Relaxed surfaces of TcTi7O16 (C2/c)

Miller indices refer to the conventional cell with roughly a = 11.0 Å, b = 10.8 Å, c = 9.4 Å, beta = 91.3°. A slab's termination, or an adsorbate's site, needn't be the most stable one. Unless it was free, the lattice is the bulk crystal's, which may come from another functional.

A (011) slab with NH3 added as an adsorbate (3 H, 1 N, 96 O, 6 Tc and 42 Ti atoms), relaxed in r2SCAN with the first 48 atoms held:
148
Lattice="10.9704 0 0 -0.2052 14.2672 0 0 0 24.2034" pbc="T T F"
O 9.596 3.559 6.107
O 1.345 10.656 6.145
O 4.133 3.54 6.186
O -0.038 7.129 6.2
O 5.449 7.092 6.179
O 6.767 10.646 6.194
O 2.61 14.245 6.194
O 8.074 14.241 6.186
O 1.518 2.499 6.866
O 6.994 2.477 6.865
O 8.305 6.039 6.852
O 2.842 6.056 6.873
O 4.171 9.616 6.856
O 9.613 9.559 6.91
O 0 13.22 6.911
O 5.478 13.183 6.882
Ti 8.142 4.069 7.045
Tc 10.676 11.249 7.033
Ti 1.348 0.531 7.088
Ti 6.798 0.529 7.09
Ti 2.663 4.118 7.084
Ti 9.445 7.624 7.109
Ti 3.957 7.674 7.07
Ti 5.282 11.225 7.092
O 6.268 4.765 7.549
Ti 6.572 6.652 7.546
Ti 2.406 10.27 7.529
O 8.88 11.906 7.543
O 4.958 1.214 7.564
O 10.392 1.201 7.555
Ti 5.253 3.116 7.581
Tc 10.748 3.145 7.635
O 0.797 4.834 7.561
Ti 1.095 6.721 7.589
O 2.131 8.339 7.56
O 7.573 8.323 7.58
Ti 7.848 10.202 7.6
O 3.449 11.915 7.562
Ti 3.741 13.814 7.596
Ti 9.193 13.872 7.589
O 0.765 10.852 8.534
O 2.234 0.199 8.583
O 7.722 0.205 8.578
O 3.556 3.752 8.576
O 9.03 3.767 8.577
O 4.852 7.325 8.571
O 10.366 7.305 8.598
O 6.197 10.879 8.578
O 5.677 2.976 9.638
O 1.526 6.544 9.64
O 7.048 6.513 9.616
O 2.827 10.08 9.628
O 4.128 13.689 9.6
O 9.636 13.665 9.643
O 0.224 2.962 9.65
O 8.324 10.093 9.677
Ti 4.049 3.549 10.549
Tc 5.35 7.153 10.509
Ti 10.82 7.171 10.524
Ti 1.203 10.692 10.509
Ti 6.787 10.664 10.54
Ti 2.524 14.246 10.549
Ti 8.242 0.015 10.555
O 3.001 1.922 10.586
O 8.506 1.93 10.593
Ti 9.501 3.593 10.566
O 4.331 5.446 10.591
O 9.82 5.502 10.597
O 0.185 9.047 10.64
O 5.686 9.087 10.589
O 1.485 12.622 10.576
O 6.996 12.632 10.571
O 0.933 0.658 11.115
O 6.433 0.709 11.117
Ti 1.25 2.56 11.138
O 2.256 4.224 11.114
O 7.751 4.232 11.114
Ti 2.549 6.127 11.122
O 3.571 7.784 11.146
Ti 3.873 9.77 11.13
O 4.854 11.354 11.087
O 10.393 11.363 11.107
Ti 6.705 2.586 11.154
Ti 8.031 6.167 11.159
O 9.079 7.801 11.16
Tc 5.213 13.273 11.189
Ti 10.678 13.272 11.155
Ti 9.397 9.727 11.377
O 2.246 10.358 12.037
O 5.072 3.176 12.07
O 10.533 3.198 12.059
O 0.91 6.727 12.051
O 6.427 6.757 12.109
O 7.704 10.343 12.11
O 3.523 13.928 12.09
O 9.037 13.875 12.068
O 1.729 2.395 13.138
O 7.184 2.412 13.135
O 8.494 5.924 13.128
O 4.375 9.572 13.108
O 0.185 13.11 13.125
O 5.706 13.089 13.128
O 3.009 5.919 13.154
O 9.814 9.595 13.214
Ti 1.218 6.629 13.951
O 1.652 8.532 14.02
O 9.95 1.33 14.143
Tc 0.006 3.015 14.068
Ti 5.482 3.035 14.124
O 0.381 4.956 14.147
O 5.72 4.978 14.124
Ti 6.8 6.648 14.103
Ti 2.671 10.204 14.06
O 2.982 12.111 14.095
Ti 9.467 13.701 14.127
Ti 3.974 13.757 14.148
O 4.476 1.417 14.167
O 7.112 8.506 14.173
Ti 8.216 10.14 14.21
O 8.438 12.084 14.193
Ti 8.081 2.029 14.62
Ti 3.965 5.637 14.603
Ti 9.377 5.598 14.625
Ti 5.265 9.238 14.604
Ti 6.595 12.734 14.629
Ti 1.118 12.796 14.615
Ti 2.605 2.091 14.675
O 10.518 7.182 14.745
O 7.909 0.107 14.83
O 5.057 7.256 14.825
O 2.459 0.121 14.864
O 3.732 3.714 14.882
O 9.236 3.651 14.852
O 6.382 10.811 14.861
O 0.987 10.88 14.875
Tc -0.036 9.153 14.985
O 6.612 2.642 15.516
O 7.922 6.168 15.516
O 3.749 9.749 15.486
O 5.099 13.333 15.515
O 10.602 13.313 15.52
O 1.147 2.597 15.608
O 2.436 6.381 15.577
O 9.196 9.754 15.647
H 2.174 7.123 16.183
N 0.898 8.634 16.69
H 1.553 9.343 17.004
H 0.237 8.472 17.445

A (011) slab with NH3 added as an adsorbate (3 H, 1 N, 96 O, 6 Tc and 42 Ti atoms), relaxed in r2SCAN with the first 48 atoms held:
148
Lattice="10.9704 0 0 -0.2052 14.2672 0 0 0 24.2034" pbc="T T F"
O 9.596 3.559 6.107
O 1.345 10.656 6.145
O 4.133 3.54 6.186
O -0.038 7.129 6.2
O 5.449 7.092 6.179
O 6.767 10.646 6.194
O 2.61 14.245 6.194
O 8.074 14.241 6.186
O 1.518 2.499 6.866
O 6.994 2.477 6.865
O 8.305 6.039 6.852
O 2.842 6.056 6.873
O 4.171 9.616 6.856
O 9.613 9.559 6.91
O 0 13.22 6.911
O 5.478 13.183 6.882
Ti 8.142 4.069 7.045
Tc 10.676 11.249 7.033
Ti 1.348 0.531 7.088
Ti 6.798 0.529 7.09
Ti 2.663 4.118 7.084
Ti 9.445 7.624 7.109
Ti 3.957 7.674 7.07
Ti 5.282 11.225 7.092
O 6.268 4.765 7.549
Ti 6.572 6.652 7.546
Ti 2.406 10.27 7.529
O 8.88 11.906 7.543
O 4.958 1.214 7.564
O 10.392 1.201 7.555
Ti 5.253 3.116 7.581
Tc 10.748 3.145 7.635
O 0.797 4.834 7.561
Ti 1.095 6.721 7.589
O 2.131 8.339 7.56
O 7.573 8.323 7.58
Ti 7.848 10.202 7.6
O 3.449 11.915 7.562
Ti 3.741 13.814 7.596
Ti 9.193 13.872 7.589
O 0.765 10.852 8.534
O 2.234 0.199 8.583
O 7.722 0.205 8.578
O 3.556 3.752 8.576
O 9.03 3.767 8.577
O 4.852 7.325 8.571
O 10.366 7.305 8.598
O 6.197 10.879 8.578
O 0.223 2.965 9.649
O 5.678 2.978 9.639
O 1.521 6.546 9.636
O 7.046 6.511 9.614
O 2.83 10.088 9.629
O 4.126 13.686 9.601
O 9.631 13.664 9.639
O 8.33 10.094 9.68
Ti 4.052 3.56 10.549
Tc 5.349 7.146 10.509
Ti 10.84 7.152 10.55
Ti 1.196 10.696 10.507
Ti 2.523 14.252 10.549
Ti 8.236 0.024 10.554
O 3.003 1.923 10.59
O 8.504 1.93 10.591
Ti 9.502 3.595 10.567
O 4.333 5.446 10.587
O 9.823 5.5 10.601
O 0.177 9.055 10.632
O 5.688 9.086 10.591
Ti 6.756 10.674 10.553
O 1.482 12.622 10.575
O 6.99 12.632 10.573
O 0.93 0.66 11.104
O 6.429 0.71 11.117
Ti 1.252 2.564 11.136
O 2.254 4.227 11.11
O 7.752 4.234 11.117
Ti 2.53 6.133 11.134
O 3.57 7.791 11.13
O 9.074 7.804 11.144
Ti 3.862 9.755 11.127
O 4.866 11.346 11.097
O 10.39 11.364 11.107
Ti 10.677 13.278 11.147
Ti 6.703 2.593 11.158
Ti 8.031 6.171 11.158
Tc 5.209 13.277 11.192
Ti 9.38 9.721 11.293
O 2.24 10.35 12.038
O 5.077 3.181 12.072
O 10.531 3.192 12.057
O 0.919 6.739 12.053
O 6.425 6.746 12.108
O 7.715 10.337 12.099
O 3.515 13.92 12.092
O 9.032 13.879 12.065
O 1.727 2.395 13.13
O 7.195 2.411 13.134
O 3.029 5.946 13.118
O 8.512 5.953 13.126
O 4.36 9.559 13.113
O 0.184 13.126 13.111
O 5.701 13.093 13.131
O 9.812 9.564 13.211
Tc 0.006 3.015 14.068
Ti 5.497 3.053 14.127
O 0.361 4.961 14.139
Ti 1.331 6.577 14.055
Ti 6.8 6.618 14.112
O 1.643 8.533 14.065
Ti 2.674 10.216 14.051
O 2.974 12.106 14.109
Ti 9.455 13.703 14.12
O 9.957 1.325 14.151
O 4.483 1.403 14.162
O 5.779 4.956 14.153
O 7.097 8.511 14.164
Ti 8.173 10.139 14.189
O 8.426 12.079 14.172
Ti 3.978 13.773 14.153
Ti 8.087 2.036 14.621
Ti 3.933 5.647 14.617
Ti 9.4 5.62 14.618
Ti 5.254 9.216 14.607
Ti 6.593 12.738 14.63
Ti 1.113 12.809 14.595
Ti 2.614 2.096 14.662
O 7.912 0.101 14.831
O 9.238 3.658 14.847
O 10.547 7.189 14.814
O 5.061 7.251 14.825
Tc -0.102 9.169 14.844
O 0.953 10.881 14.828
O 2.455 0.122 14.861
O 3.75 3.696 14.854
O 6.373 10.807 14.858
O 6.621 2.624 15.522
O 7.938 6.178 15.518
O 2.452 6.257 15.507
O 3.736 9.752 15.494
O 5.099 13.331 15.522
O 10.594 13.299 15.512
O 1.158 2.604 15.603
O 9.183 9.767 15.626
H 1.328 7.895 16.756
N 0.852 8.797 16.772
H 1.559 9.503 16.958
H 0.172 8.803 17.524

A (011) slab (96 O, 6 Tc and 42 Ti atoms), relaxed in r2SCAN with the first 48 atoms held:
144
Lattice="10.9704 0 0 -0.2052 14.2672 0 0 0 24.2034" pbc="T T F"
O 9.596 3.559 6.107
O 1.345 10.656 6.145
O 4.133 3.54 6.186
O -0.038 7.129 6.2
O 5.449 7.092 6.179
O 6.767 10.646 6.194
O 2.61 14.245 6.194
O 8.074 14.241 6.186
O 1.518 2.499 6.866
O 6.994 2.477 6.865
O 8.305 6.039 6.852
O 2.842 6.056 6.873
O 4.171 9.616 6.856
O 9.613 9.559 6.91
O 0 13.22 6.911
O 5.478 13.183 6.882
Ti 8.142 4.069 7.045
Tc 10.676 11.249 7.033
Ti 1.348 0.531 7.088
Ti 6.798 0.529 7.09
Ti 2.663 4.118 7.084
Ti 9.445 7.624 7.109
Ti 3.957 7.674 7.07
Ti 5.282 11.225 7.092
O 6.268 4.765 7.549
Ti 6.572 6.652 7.546
Ti 2.406 10.27 7.529
O 8.88 11.906 7.543
O 4.958 1.214 7.564
O 10.392 1.201 7.555
Ti 5.253 3.116 7.581
Tc 10.748 3.145 7.635
O 0.797 4.834 7.561
Ti 1.095 6.721 7.589
O 2.131 8.339 7.56
O 7.573 8.323 7.58
Ti 7.848 10.202 7.6
O 3.449 11.915 7.562
Ti 3.741 13.814 7.596
Ti 9.193 13.872 7.589
O 0.765 10.852 8.534
O 2.234 0.199 8.583
O 7.722 0.205 8.578
O 3.556 3.752 8.576
O 9.03 3.767 8.577
O 4.852 7.325 8.571
O 10.366 7.305 8.598
O 6.197 10.879 8.578
O 0.226 2.967 9.649
O 5.68 2.98 9.638
O 1.52 6.544 9.647
O 7.043 6.508 9.612
O 2.831 10.091 9.641
O 4.126 13.683 9.604
O 9.631 13.667 9.636
O 8.326 10.095 9.652
Ti 4.055 3.561 10.549
Tc 5.349 7.142 10.508
Ti 1.2 10.699 10.518
Ti 8.237 0.028 10.552
O 3.005 1.924 10.591
O 8.507 1.93 10.589
Ti 9.508 3.595 10.568
O 4.332 5.447 10.593
O 9.83 5.499 10.607
Ti 10.851 7.147 10.562
O 0.17 9.059 10.619
O 5.683 9.085 10.592
Ti 6.712 10.686 10.558
O 1.486 12.62 10.582
O 6.985 12.634 10.573
Ti 2.524 14.253 10.551
O 0.931 0.66 11.1
O 6.429 0.712 11.114
Ti 1.253 2.563 11.139
O 2.254 4.229 11.118
O 7.756 4.234 11.116
O 3.57 7.791 11.134
O 9.069 7.806 11.126
Ti 3.843 9.74 11.148
O 4.873 11.341 11.115
O 10.385 11.367 11.089
Ti 10.675 13.279 11.145
Ti 6.706 2.597 11.158
Ti 2.524 6.13 11.155
Ti 8.033 6.173 11.156
Ti 9.356 9.727 11.188
Tc 5.207 13.284 11.199
O 5.081 3.178 12.07
O 10.535 3.192 12.058
O 6.43 6.743 12.103
O 0.924 6.758 12.071
O 2.23 10.33 12.054
O 7.724 10.334 12.065
O 3.512 13.917 12.095
O 9.036 13.882 12.06
O 1.731 2.392 13.13
O 7.204 2.406 13.132
O 3.038 5.953 13.129
O 8.526 5.959 13.124
O 4.358 9.547 13.128
O 0.189 13.121 13.109
O 5.704 13.101 13.136
O 9.79 9.574 13.174
O 9.964 1.325 14.146
Tc 0.013 3.014 14.073
Ti 5.507 3.042 14.125
O 5.802 4.945 14.144
Ti 1.361 6.555 14.117
Ti 6.813 6.612 14.11
O 7.107 8.511 14.146
Ti 2.707 10.224 14.107
O 2.983 12.102 14.127
O 8.425 12.086 14.148
Ti 9.46 13.706 14.117
O 4.492 1.394 14.158
O 0.368 4.958 14.154
O 1.675 8.52 14.164
Ti 8.15 10.155 14.178
Ti 3.984 13.774 14.162
Ti 8.097 2.041 14.623
Ti 3.961 5.63 14.617
Ti 9.412 5.628 14.62
Ti 5.272 9.201 14.614
Ti 1.11 12.802 14.598
Ti 6.599 12.751 14.636
Ti 2.618 2.089 14.663
Tc -0.121 9.177 14.674
O 7.92 0.103 14.834
O 3.766 3.682 14.842
O 9.242 3.66 14.842
O 5.077 7.243 14.824
O 10.554 7.206 14.797
O 0.942 10.867 14.797
O 2.456 0.119 14.855
O 6.385 10.81 14.851
O 6.628 2.618 15.521
O 2.481 6.185 15.521
O 7.945 6.181 15.513
O 3.788 9.779 15.512
O 5.106 13.333 15.528
O 10.593 13.296 15.507
O 1.165 2.6 15.601
O 9.21 9.77 15.563
